Relaxed point defects in In3AlAs4 (P-43m)

Each is one defect in a periodic cell, named by the atoms that it adds and removes. Nearby atoms may have rearranged, and its site needn't be the most stable one. Unless it was free, the lattice is the bulk crystal's, which may come from another functional.

As in place of one Al atom (Al5As25In18, charge -2), loosely relaxed in r2SCAN+rVV10:
48
Lattice="-5.9717 -5.9717 5.9717 -5.9717 5.9717 5.9717 -5.9717 0 -11.9433" pbc="T T T"
In -8.905 0.009 -8.937
As -10.374 4.334 -7.504
As -10.464 -1.395 -7.362
As -7.309 1.449 -7.436
Al -5.964 -0.003 -5.991
In -8.858 2.925 -5.935
In -9.08 -3.051 -5.782
As -10.806 -4.782 -4.807
As -4.562 1.442 -4.558
As -13.335 -1.408 -4.496
As -7.39 -1.425 -4.543
As -10.501 1.428 -4.52
As -13.471 4.301 -4.37
In -11.742 -3.038 -3.085
In -5.965 -2.968 -2.974
In -8.941 -0.009 -2.975
In -2.952 0.063 -2.965
In -14.899 0.018 -2.943
In -11.895 2.926 -2.853
As -10.527 -1.39 -1.406
As -4.496 -1.434 -1.442
As -7.386 1.457 -1.448
As -10.453 4.582 -1.427
As -13.407 1.447 -1.321
Al -5.946 0.007 -0.065
In -8.97 -2.962 0
Al -11.974 -0.007 0.041
In -8.95 2.989 0.009
As -7.393 -1.366 1.374
As -10.514 1.433 1.442
As -4.494 1.375 1.37
As -13.405 -1.391 1.493
As -7.409 4.536 1.454
In -15.059 0.19 2.876
In -5.934 2.924 2.925
In -11.928 -2.95 2.98
In -5.937 -2.86 2.953
In -8.945 -0.001 2.994
As -7.501 -4.293 4.413
As -7.392 1.431 4.533
As -13.408 1.451 4.527
As -10.551 -1.368 4.562
As -6.457 5.432 5.5
In -8.974 -2.888 5.998
Al -12.011 0.015 5.984
Al -5.975 -0.001 5.974
In -8.996 2.916 5.998
As -10.573 1.384 7.444

As in place of one Al atom (Al5As25In18, charge -1, atomic moments summing to 0.5 μB), loosely relaxed in r2SCAN+rVV10:
48
Lattice="-5.9717 -5.9717 5.9717 -5.9717 5.9717 5.9717 -5.9717 0 -11.9433" pbc="T T T"
As -10.534 -1.438 -7.378
As -7.395 1.421 -7.437
As -10.653 4.626 -7.26
In -8.991 3.001 -6.06
In -8.872 -2.933 -5.995
Al -5.94 0.029 -6.011
Al -11.96 -0.007 -5.946
As -12.243 -5.602 -5.651
As -10.474 1.41 -4.562
As -4.52 1.449 -4.597
As -13.395 -1.425 -4.516
As -7.326 -1.393 -4.549
As -10.331 -4.377 -4.408
As -13.453 4.351 -4.419
In -2.98 -0.012 -3.054
In -11.926 -2.942 -2.955
In -8.931 -0.01 -3.003
In -14.991 -0.085 -2.895
In -11.918 2.878 -2.948
As -7.375 1.443 -1.466
As -10.501 4.527 -1.45
As -10.504 -1.374 -1.403
As -4.488 -1.429 -1.429
As -13.37 1.371 -1.395
In -8.93 -2.953 -0.028
Al -5.934 0.033 -0.048
In -8.936 2.981 -0.015
Al -11.936 0.003 0.058
As -13.375 -1.468 1.412
As -7.371 -1.372 1.366
As -10.486 1.439 1.441
As -4.493 1.418 1.399
As -7.367 4.502 1.425
In -5.922 -2.932 2.882
In -11.912 -2.981 2.958
In -14.87 -0.02 3.002
In -8.924 -0.004 2.98
In -2.992 -0.048 2.988
In -11.904 3 2.991
In -5.852 3.001 3.003
As -7.488 -4.382 4.341
As -10.527 -1.394 4.525
As -7.352 1.42 4.506
As -13.339 1.446 4.551
In -8.955 -2.955 5.934
Al -11.953 0.002 5.982
In -8.95 2.899 5.96
As -10.497 1.368 7.409

As in place of one Al atom (Al11As49In36, charge +2), relaxed in r2SCAN+rVV10:
96
Lattice="5.9717 11.9433 5.9717 5.9717 5.9717 -11.9433 -5.9717 11.9433 -5.9717" pbc="T T T"
In 0.065 14.899 -14.899
As 1.435 16.486 -13.354
In -2.97 14.941 -11.953
In 2.959 8.986 -11.886
Al 0.004 11.938 -11.935
In 2.999 14.918 -11.928
Al 0.004 17.907 -11.924
In 2.986 20.892 -11.934
As 4.537 10.538 -10.511
As 1.422 13.377 -10.518
As -1.433 16.488 -10.509
As 4.533 16.497 -10.508
As 1.423 19.345 -10.516
As 4.54 22.456 -10.511
In -2.956 12.017 -8.986
In 0.017 14.945 -8.958
In 5.952 14.92 -8.968
In 2.98 17.924 -8.951
In 5.962 20.893 -8.954
In 2.986 23.887 -8.962
In 2.957 6.046 -8.928
In -0.009 8.969 -8.942
In 5.91 8.985 -8.928
In 2.979 11.967 -8.946
As 4.549 7.4 -7.374
As 1.436 10.516 -7.406
As 7.414 10.505 -7.41
As -1.399 13.371 -7.397
As 4.551 13.372 -7.392
As 1.433 16.496 -7.392
As 7.378 16.489 -7.407
As 4.544 19.345 -7.392
As 1.432 22.463 -7.409
As 7.402 22.454 -7.411
As 4.545 25.316 -7.408
Al 0.009 5.966 -5.968
In 2.987 8.973 -5.958
As -5.971 11.941 -5.971
Al 0.02 11.935 -5.968
Al 5.979 11.935 -5.979
In 2.988 14.927 -5.974
In 8.932 14.903 -6.038
In -2.954 14.957 -6.036
Al -0.006 17.907 -5.966
Al 5.955 17.909 -5.968
In 2.977 20.898 -5.98
In -2.954 8.928 -5.908
As 1.429 7.405 -4.553
As 1.43 13.373 -4.551
As -1.409 10.514 -4.538
As 4.553 10.524 -4.539
As -4.533 13.384 -4.536
As 7.409 13.38 -4.548
As -1.437 16.476 -4.53
As 4.535 16.491 -4.54
As 10.505 16.483 -4.531
As 1.425 19.352 -4.537
As 7.373 19.353 -4.547
As 4.525 22.455 -4.54
In 0.059 3.014 -3.013
In -2.971 5.97 -2.972
In 2.999 5.996 -2.994
In 0.019 8.946 -2.974
In 5.971 8.956 -2.984
In -2.951 11.888 -2.952
In 2.994 11.953 -2.992
In 0.012 14.921 -2.987
In 5.966 14.926 -2.996
In 2.981 17.916 -2.986
In -0.063 20.875 -3.012
As 1.433 4.566 -1.437
As -1.421 7.402 -1.424
As 4.553 7.4 -1.422
As 1.436 10.525 -1.44
As -1.422 13.381 -1.425
As 4.554 13.373 -1.43
As 1.433 16.485 -1.432
As 7.405 16.484 -1.448
As -1.423 19.318 -1.425
As 4.537 19.344 -1.429
As 1.443 22.453 -1.44
Al 0.002 5.977 0.002
In 2.977 8.948 -0.021
Al 0.002 11.923 0.001
Al 5.976 11.938 -0.016
In 2.991 14.922 -0.011
Al 0.003 17.888 0.003
As 1.423 7.408 1.421
As 4.538 10.517 1.406
As 1.425 13.386 1.422
As 7.399 13.381 1.4
As 4.534 16.482 1.429
As 1.429 19.322 1.427
In 2.974 5.972 2.973
In 2.951 11.886 2.951
As 4.53 13.384 4.528

As in place of one Al atom (Al11As49In36), relaxed in r2SCAN+rVV10:
96
Lattice="5.9717 11.9433 5.9717 5.9717 5.9717 -11.9433 -5.9717 11.9433 -5.9717" pbc="T T T"
As 1.495 19.437 -16.416
In 3.002 17.913 -14.909
In 2.983 23.878 -14.929
As 4.544 13.359 -13.369
As 1.426 16.48 -13.381
As 4.557 19.338 -13.356
Al 5.97 11.928 -11.941
In 2.984 14.918 -11.946
Al 0.001 17.898 -11.94
Al 5.971 17.898 -11.94
In 2.984 20.895 -11.945
Al 5.973 23.873 -11.939
As 5.974 29.826 -11.935
As 4.537 10.506 -10.513
As 1.425 13.365 -10.522
As 7.394 13.365 -10.519
As -1.436 16.479 -10.513
As 4.536 16.478 -10.515
As 1.423 19.34 -10.52
As 7.383 19.34 -10.53
As 4.537 22.454 -10.51
As 7.397 25.31 -10.516
In -2.96 11.943 -8.984
In 2.982 11.941 -8.957
In -0.006 14.912 -8.961
In 5.966 14.918 -8.955
In 2.986 17.913 -8.959
In 8.936 17.91 -8.976
In -0.003 20.893 -8.956
In 5.974 20.894 -8.954
In 2.983 23.888 -8.954
In 5.963 8.982 -8.92
In 5.966 26.831 -8.927
As 4.548 7.386 -7.397
As 1.428 10.507 -7.405
As 7.397 10.534 -7.378
As -1.428 13.358 -7.392
As 4.543 13.36 -7.394
As 1.432 16.47 -7.418
As 7.404 16.478 -7.402
As 4.55 19.334 -7.399
As 1.43 22.452 -7.404
As 7.39 22.468 -7.404
As 4.532 25.293 -7.369
In 2.978 8.939 -5.975
Al 0 11.927 -5.967
Al 5.951 11.929 -5.952
In 2.985 14.921 -5.973
In 8.926 14.884 -5.973
In -2.954 14.951 -5.977
Al 0.016 17.901 -5.988
Al 5.971 17.898 -5.971
In 2.991 20.894 -5.976
In 8.928 20.915 -5.966
Al 5.97 23.875 -5.967
As 1.438 19.325 -4.572
As 4.551 22.445 -4.554
As 1.419 7.393 -4.544
As -1.441 10.508 -4.543
As 4.522 10.498 -4.537
As 1.421 13.369 -4.547
As 7.369 13.353 -4.532
As 10.418 16.402 -4.456
As -1.411 16.504 -4.543
As 4.537 16.48 -4.54
As 7.397 19.332 -4.549
In 2.983 5.969 -2.986
In -0.005 8.948 -2.984
In 2.981 11.942 -2.983
In -0.003 14.925 -2.984
In 5.965 14.923 -2.978
In 2.987 17.916 -2.985
In 8.926 17.913 -2.955
In -0.003 20.858 -3.014
In 5.973 20.893 -2.991
As 1.511 22.376 -1.52
As 1.428 4.535 -1.431
As 4.547 7.389 -1.427
As 1.426 10.507 -1.432
As 4.543 13.362 -1.421
As 1.431 16.483 -1.432
As 7.385 16.472 -1.415
As -1.427 19.331 -1.425
As 4.572 19.322 -1.438
In 2.986 8.946 -0.004
Al 5.969 11.926 0.002
In 2.986 14.922 0.003
In 8.95 14.919 0.003
Al 5.973 17.903 0.002
In 3.012 20.859 -0.004
As 4.538 10.506 1.434
As 7.392 13.36 1.427
As 4.537 16.493 1.421
In 5.977 14.945 2.959
In 2.985 17.904 2.987
As 4.479 13.446 4.48

As in place of one Al atom (Al11As49In36, charge +1, atomic moments summing to 0.5 μB), relaxed in r2SCAN+rVV10:
96
Lattice="5.9717 11.9433 5.9717 5.9717 5.9717 -11.9433 -5.9717 11.9433 -5.9717" pbc="T T T"
In 0.03 14.896 -14.897
As 1.431 16.484 -13.364
In 2.96 8.982 -11.908
In -2.98 14.933 -11.948
In 2.993 14.921 -11.936
Al 0.002 17.904 -11.931
In 2.986 20.895 -11.938
As 5.975 29.84 -11.938
As 4.537 10.528 -10.509
As 1.423 13.372 -10.522
As -1.434 16.486 -10.51
As 4.537 16.49 -10.511
As 1.423 19.343 -10.518
As 4.54 22.457 -10.511
In -0.005 8.962 -8.951
In -2.952 11.984 -8.99
In 0.009 14.932 -8.96
In 5.96 14.92 -8.962
In 2.984 17.921 -8.956
In 5.967 20.895 -8.955
In 2.984 23.888 -8.958
In 2.952 6.013 -8.923
In 5.934 8.984 -8.925
In 2.98 11.96 -8.95
As 4.547 7.396 -7.381
As 1.433 10.514 -7.405
As 7.408 10.519 -7.397
As -1.409 13.368 -7.397
As 4.549 13.368 -7.392
As 1.434 16.486 -7.404
As 7.39 16.485 -7.405
As 4.548 19.34 -7.395
As 1.429 22.458 -7.407
As 7.399 22.46 -7.411
As 4.54 25.304 -7.389
Al 0.002 5.962 -5.966
In 2.983 8.96 -5.963
Al 0.011 11.932 -5.968
Al 5.968 11.932 -5.966
In 2.987 14.925 -5.974
In 8.928 14.896 -6.004
In -2.954 14.955 -6.009
Al 0.005 17.903 -5.975
Al 5.964 17.904 -5.969
In 2.984 20.897 -5.98
Al 5.976 23.877 -5.969
In -2.954 8.924 -5.943
As 1.432 19.338 -4.556
As 4.541 22.452 -4.551
As 1.422 7.4 -4.549
As -1.422 10.512 -4.54
As 4.539 10.515 -4.537
As -4.503 13.427 -4.502
As 1.426 13.372 -4.549
As 7.389 13.367 -4.54
As 10.452 16.439 -4.482
As -1.425 16.491 -4.534
As 4.536 16.486 -4.542
As 7.383 19.346 -4.547
In 0.035 3.009 -3.01
In -2.979 5.973 -2.979
In 2.993 5.988 -2.99
In 0.008 8.949 -2.978
In 5.97 8.953 -2.985
In -2.96 11.914 -2.959
In 2.987 11.949 -2.987
In 0.006 14.924 -2.985
In 5.963 14.925 -2.987
In 2.985 17.916 -2.987
In -0.032 20.867 -3.016
As 1.489 22.41 -1.492
As 1.433 4.556 -1.434
As -1.423 7.398 -1.423
As 4.552 7.396 -1.423
As 1.432 10.518 -1.435
As -1.419 13.375 -1.419
As 4.549 13.368 -1.425
As 1.432 16.486 -1.432
As 7.392 16.48 -1.43
As -1.422 19.33 -1.423
As 4.555 19.332 -1.432
Al 0.001 5.968 0.002
In 2.981 8.948 -0.012
Al 0.001 11.927 0.002
Al 5.973 11.933 -0.007
In 2.989 14.923 -0.005
Al 0.003 17.896 0.004
As 1.423 7.402 1.423
As 4.538 10.513 1.419
As 1.419 13.378 1.419
As 7.397 13.374 1.411
As 4.533 16.487 1.428
As 1.426 19.335 1.425
In 2.98 5.975 2.981
In 2.959 11.913 2.96
As 4.503 13.419 4.503

As in place of one Al atom (Al5As25In18, charge +2), relaxed in HSE06:
48
Lattice="-5.9717 -5.9717 5.9717 -5.9717 5.9717 5.9717 -5.9717 0 -11.9433" pbc="T T T"
In -8.977 0.075 -8.932
As -7.409 1.449 -7.382
In -8.93 -2.969 -6.028
Al -5.981 -0.001 -5.946
In -8.94 2.983 -5.898
As -10.509 -4.538 -4.54
As -7.418 -1.443 -4.536
As -10.505 1.416 -4.536
As -4.54 1.434 -4.527
In -11.992 -2.959 -2.961
In -3.019 -0.06 -3.009
In -8.946 -0.009 -2.973
In -11.867 2.99 -2.978
In -5.968 2.975 -2.972
As -13.351 1.448 -1.454
As -16.481 -1.418 -1.431
As -10.499 -1.448 -1.44
As -4.574 -1.422 -1.43
As -7.408 1.431 -1.427
As -10.514 4.556 -1.41
In -8.96 -3.006 -0.002
Al -11.92 0.001 -0.016
Al -5.999 -0.001 0.017
In -8.959 2.975 -0.001
As -7.42 -1.452 1.44
As -13.344 -1.424 1.429
As -1.434 -1.416 1.426
As -10.509 1.431 1.426
As -4.564 1.446 1.45
As -7.404 4.556 1.41
In -5.923 -2.961 2.958
In -14.897 -0.062 3.008
In -8.97 -0.008 2.971
In -11.948 2.976 2.969
In -6.047 2.989 2.973
As -7.408 -4.537 4.539
As -10.502 -1.439 4.533
As -4.536 -1.422 4.536
As -13.377 1.436 4.524
As -7.41 1.417 4.533
Al -11.939 0.002 5.947
In -8.977 2.984 5.892
As -5.974 -5.96 5.972
In -8.992 -2.967 6.023
Al -5.973 0.014 5.971
As -7.41 -1.425 7.404
As -10.504 1.449 7.38
In -8.937 0.072 8.929

As in place of one Al atom (Al5As25In18, charge -2), relaxed in HSE06:
48
Lattice="-5.9717 -5.9717 5.9717 -5.9717 5.9717 5.9717 -5.9717 0 -11.9433" pbc="T T T"
In -8.926 -0.012 -8.96
As -10.404 4.347 -7.487
As -10.477 -1.411 -7.382
As -7.343 1.429 -7.441
Al -11.943 -0.012 -5.969
Al -5.955 0.011 -5.999
In -8.878 2.926 -5.953
In -9.014 -3.004 -5.84
As -10.649 -4.611 -4.649
As -4.549 1.433 -4.556
As -13.354 -1.412 -4.504
As -7.378 -1.411 -4.546
As -10.503 1.424 -4.524
As -13.463 4.313 -4.393
In -11.815 -2.989 -3.018
In -5.975 -2.974 -2.977
In -14.927 -0.003 -2.95
In -8.946 -0.007 -2.984
In -2.949 0.034 -2.962
In -11.922 2.915 -2.876
As -7.395 1.456 -1.456
As -10.516 -1.39 -1.4
As -4.511 -1.443 -1.447
As -10.472 4.559 -1.438
As -13.408 1.421 -1.343
Al -5.947 0.011 -0.063
In -8.967 -2.969 0.007
Al -11.968 -0.002 0.046
In -8.955 2.99 0.001
As -7.396 -1.368 1.374
As -10.511 1.439 1.448
As -4.505 1.389 1.372
As -7.411 4.526 1.446
As -13.402 -1.411 1.48
In -5.961 -2.884 2.947
In -15.003 0.14 2.929
In -5.944 2.933 2.939
In -11.926 -2.963 2.976
In -8.948 -0.007 2.993
As -7.512 -4.31 4.402
As -13.397 1.45 4.542
As -7.393 1.421 4.531
As -10.552 -1.375 4.555
As -6.465 5.436 5.503
In -8.974 -2.902 5.974
Al -11.997 0.012 5.995
In -8.981 2.931 5.981
As -10.559 1.396 7.431

As in place of one Al atom (Al5As25In18, charge -1, atomic moments summing to 0.5 μB), relaxed in HSE06:
48
Lattice="-5.9717 -5.9717 5.9717 -5.9717 5.9717 5.9717 -5.9717 0 -11.9433" pbc="T T T"
As -10.528 -1.436 -7.378
As -7.394 1.417 -7.434
In -8.984 2.999 -6.06
In -8.878 -2.94 -5.993
Al -11.956 -0.004 -5.95
Al -5.937 0.026 -6.01
As -12.24 -5.609 -5.653
As -7.335 -1.393 -4.551
As -10.474 1.416 -4.562
As -4.52 1.451 -4.595
As -13.387 -1.425 -4.521
As -10.34 -4.381 -4.408
As -13.455 4.357 -4.42
In -2.982 -0.009 -3.05
In -11.929 -2.942 -2.953
In -8.932 -0.005 -3.003
In -11.921 2.886 -2.95
In -14.982 -0.089 -2.905
As -7.376 1.445 -1.466
As -10.496 4.526 -1.453
As -10.503 -1.377 -1.407
As -4.489 -1.433 -1.433
As -13.37 1.372 -1.401
In -8.931 -2.954 -0.028
Al -5.935 0.029 -0.047
In -8.935 2.982 -0.015
Al -11.934 0.005 0.055
As -13.374 -1.467 1.413
As -7.371 -1.377 1.372
As -10.484 1.442 1.444
As -4.497 1.418 1.402
As -7.371 4.506 1.427
In -5.925 -2.935 2.894
In -11.911 -2.978 2.961
In -14.87 -0.017 3
In -8.925 -0.004 2.982
In -2.992 -0.045 2.989
In -11.909 3.003 2.988
In -5.86 3 2.999
As -7.49 -4.385 4.351
As -10.523 -1.396 4.529
As -13.34 1.447 4.549
As -7.358 1.427 4.508
As -4.66 4.607 4.661
In -8.956 -2.955 5.94
Al -11.951 0.004 5.982
In -8.954 2.903 5.966
As -10.498 1.37 7.416
